Relaxed structures: I-43d Sc4C3(100) on I41/a CaWO4(001)

1 cell of Sc4C3(100) on 2 of CaWO4(001), with [001] along [110]; the film is strained by +2.6% and +2.6% in the plane and −1.4% along its normal. The learned potential PET-MAD placed the film on the substrate, for up to three pairs of terminations. DFT then relaxed up to 6 Å on each side of the interface, with the rest of the substrate held and the rest of the film rigid, and the same atoms of each slab alone.

The interface (39 C, 14 Ca, 56 O, 52 Sc and 14 W atoms), relaxed in r2SCAN+rVV10:
175
Lattice="5.2217 5.2217 0 -5.2217 5.2217 0 0 0 56" pbc="T T F"
O -0.893 1.166 6.644
O 0.888 4.069 6.643
O -0.893 6.388 6.644
O 0.888 9.291 6.643
W -0.005 0.004 7.628
W -0.005 5.226 7.628
Ca 2.607 2.612 7.652
Ca 2.607 7.833 7.652
O -1.293 4.314 8.528
O 3.929 4.314 8.528
O -3.935 6.133 8.53
O 1.287 6.133 8.53
O -1.254 1.751 9.442
O 1.252 3.473 9.444
O -1.254 6.973 9.442
O 1.252 8.695 9.444
W -0.001 2.611 10.391
Ca -2.612 5.222 10.383
Ca 2.609 5.222 10.383
W -0.001 7.832 10.391
O 0.816 1.363 11.37
O -0.818 3.86 11.37
O 0.816 6.584 11.37
O -0.818 9.082 11.37
O -3.429 3.871 12.255
O 1.793 3.87 12.255
O -1.793 6.573 12.255
O 3.429 6.573 12.255
Ca 0 0 13.233
W -2.611 2.611 13.233
W 2.611 2.611 13.233
Ca 0 5.222 13.233
O 1.351 1.793 14.211
O -1.351 3.429 14.211
O 1.351 7.014 14.211
O -1.351 8.651 14.211
O -3.871 4.404 15.07
O 1.351 4.404 15.07
O -1.351 6.04 15.07
O 3.87 6.04 15.07
Ca 0 2.611 16.048
W -2.611 5.222 16.048
W 2.611 5.222 16.048
Ca 0 7.833 16.048
O -1.793 3.962 17.026
O 3.429 3.962 17.026
O -3.429 6.481 17.026
O 1.793 6.481 17.026
O -0.818 1.26 17.884
O 0.818 3.962 17.884
O -0.818 6.481 17.884
O 0.818 9.184 17.884
W 0 0 18.862
Ca -2.611 2.611 18.862
Ca 2.611 2.611 18.862
W 0 5.222 18.862
O -1.26 4.404 19.84
O 3.962 4.403 19.84
O -3.962 6.04 19.84
O 1.26 6.04 19.84
O -1.26 1.758 20.678
O 1.271 3.428 20.686
O -1.288 7.01 20.692
O 1.287 8.64 20.836
W -0.003 2.596 21.634
Ca -2.59 5.238 21.652
Ca 2.616 5.189 21.719
W -0.009 7.757 21.709
O -0.89 3.832 22.549
O 0.791 1.322 22.633
O 0.793 6.478 22.63
O -0.79 8.964 22.787
O 1.736 3.764 23.548
O -1.697 6.473 23.529
O 3.24 6.223 23.688
W -2.45 7.827 24.448
Ca -0.013 0.258 24.516
Ca -0.016 5.037 24.469
O -3.617 3.9 24.809
W 2.622 7.502 24.823
O -0.922 3.049 25.133
O -1.332 8.707 25.541
O -3.483 6.927 25.575
O 1.161 6.632 25.715
Sc 0.61 8.72 26.64
Sc -0.813 2.414 27.079
C -0.21 0.229 27.567
Sc -3.439 6.348 27.79
C -2.778 3.401 27.854
Sc 1.539 6.392 27.89
Sc 3.325 3.896 27.98
C 0.918 3.593 28.05
C -0.471 7.295 28.275
Sc -0.924 4.77 28.787
C -2.232 2.752 29.056
Sc 0.971 9.119 29.557
Sc -0.768 1.139 29.705
C -3.196 5.917 29.948
C 3.244 4.546 30.068
Sc 1.311 3.388 30.279
Sc -1.234 7.09 30.397
C -0.042 5.14 30.943
Sc 1.768 6.38 31.359
Sc -1.754 3.787 31.452
C 0.668 8.347 31.714
C -0.501 1.959 31.789
Sc 3.945 4.328 32.104
Sc -3.834 5.963 32.103
C -2.557 7.756 32.659
Sc 0.87 3.814 33.202
Sc -0.765 6.477 33.204
C -1.988 4.577 33.54
C 2.097 5.714 33.541
Sc -1.228 1.713 33.879
Sc 1.337 8.576 33.878
C 0.054 10.366 34.432
Sc 3.484 3.86 34.975
Sc -3.378 6.429 34.977
C 0.62 3.105 35.316
C -0.514 7.187 35.317
Sc -1.277 4.328 35.652
Sc 1.388 5.963 35.65
C 2.665 7.756 36.206
Sc 0.87 9.036 36.75
Sc -0.765 1.256 36.751
C 3.233 4.577 37.087
C -3.125 5.714 37.089
Sc 1.337 3.355 37.426
Sc -1.228 6.935 37.427
C 0.054 5.144 37.979
Sc -1.737 3.86 38.523
Sc 1.843 6.429 38.524
C -0.514 1.965 38.864
C 0.62 8.326 38.864
Sc 3.945 4.328 39.199
Sc -3.834 5.963 39.198
C -2.557 7.756 39.754
Sc 0.87 3.814 40.297
Sc -0.765 6.477 40.298
C -1.988 4.577 40.635
C 2.097 5.714 40.636
Sc -1.228 1.713 40.974
Sc 1.337 8.576 40.973
C 0.054 10.366 41.526
Sc 3.484 3.86 42.07
Sc -3.378 6.429 42.071
C 0.62 3.105 42.411
C -0.514 7.187 42.411
Sc -1.277 4.328 42.746
Sc 1.388 5.963 42.745
C 2.665 7.756 43.301
Sc -0.765 1.256 43.846
Sc 0.87 9.036 43.844
C -3.069 5.641 44.128
C 3.279 4.584 44.205
Sc 1.343 3.384 44.49
Sc -1.274 6.94 44.527
C 0.134 5.216 45.21
Sc 1.987 6.463 45.576
Sc -1.762 4.003 45.67
C -0.493 2.139 45.869
C 0.794 8.41 46.042
Sc -3.954 6.002 46.212
Sc 3.954 4.205 46.376
C -2.569 7.653 46.553
Sc 1.043 3.806 47.282
Sc -0.381 6.457 47.319
C 2.316 5.62 47.712
Sc -1.276 1.98 47.888
C -1.815 4.541 47.903
Sc 1.185 8.848 48.234
C 0.316 0.491 48.502
Sc -2.691 6.405 48.847
C -0.932 7.952 48.848
Sc 3.726 4.696 49.365

The strained slab of I-43d Sc4C3(100) alone (39 C and 52 Sc atoms), relaxed in r2SCAN+rVV10:
91
Lattice="5.2217 5.2217 0 -5.2217 5.2217 0 0 0 35.84" pbc="T T F"
Sc 0.696 8.598 6.562
Sc -1.098 1.889 6.882
C 5.152 5.237 7.461
C -2.818 3.155 7.775
Sc -3.398 6.419 7.761
Sc 3.307 4.006 7.861
C 0.695 3.111 8.036
C -0.624 7.289 8.001
Sc 1.433 6.288 8.367
Sc -1.01 4.491 8.484
C -2.287 2.654 9.063
Sc 0.973 9.146 9.423
Sc -0.686 1.207 9.622
C 3.152 4.668 9.948
C -3.184 5.859 9.862
Sc 1.335 3.36 10.199
Sc -1.215 7.013 10.187
C 0.012 5.175 10.647
Sc -1.723 3.847 11.296
Sc 1.82 6.412 11.285
C 0.659 8.364 11.608
C -0.449 2.025 11.69
Sc 3.961 4.337 11.981
Sc -3.817 5.971 11.98
C -2.54 7.765 12.536
Sc 0.887 3.823 13.079
Sc -0.749 6.486 13.08
C -1.972 4.585 13.417
C 2.113 5.722 13.418
Sc -1.211 1.722 13.756
Sc 1.353 8.585 13.755
C -5.151 5.153 14.309
Sc 3.501 3.868 14.852
Sc -3.362 6.437 14.853
C 0.637 3.113 15.193
C -0.497 7.195 15.193
Sc -1.26 4.337 15.528
Sc 1.404 5.971 15.527
C -2.54 2.543 16.083
Sc -0.749 1.264 16.628
Sc 0.887 9.044 16.627
C 3.25 4.585 16.964
C -3.108 5.722 16.965
Sc 1.353 3.363 17.302
Sc -1.211 6.943 17.303
C 0.071 5.153 17.856
Sc -1.721 3.868 18.399
Sc 1.86 6.437 18.401
C -0.497 1.974 18.741
C 0.637 8.335 18.74
Sc 3.961 4.337 19.076
Sc -3.817 5.971 19.074
C -2.54 7.765 19.63
Sc 0.887 3.823 20.174
Sc -0.749 6.486 20.175
C -1.972 4.585 20.512
C 2.113 5.722 20.513
Sc 1.353 8.585 20.85
Sc -1.211 1.722 20.851
C -5.151 5.153 21.403
Sc 3.501 3.868 21.947
Sc -3.362 6.437 21.948
C 0.637 3.113 22.288
C -0.497 7.195 22.288
Sc -1.26 4.337 22.623
Sc 1.404 5.971 22.622
C -2.54 2.543 23.178
Sc -0.749 1.264 23.722
Sc 0.887 9.044 23.721
C -3.053 5.65 24.005
C 3.295 4.592 24.081
Sc 1.359 3.392 24.367
Sc -1.257 6.948 24.404
C 0.151 5.224 25.087
Sc -1.745 4.011 25.547
Sc 2.004 6.471 25.452
C -0.476 2.147 25.745
C 0.81 8.418 25.919
Sc -3.938 6.011 26.089
Sc 3.97 4.213 26.253
C -2.552 7.661 26.43
Sc 1.06 3.815 27.159
Sc -0.364 6.465 27.196
C 2.333 5.628 27.589
Sc -1.26 1.989 27.764
C -1.798 4.549 27.78
Sc 1.202 8.857 28.111
C 0.333 0.5 28.379
Sc -2.674 6.413 28.724
C -0.916 7.961 28.725
Sc 3.743 4.704 29.242
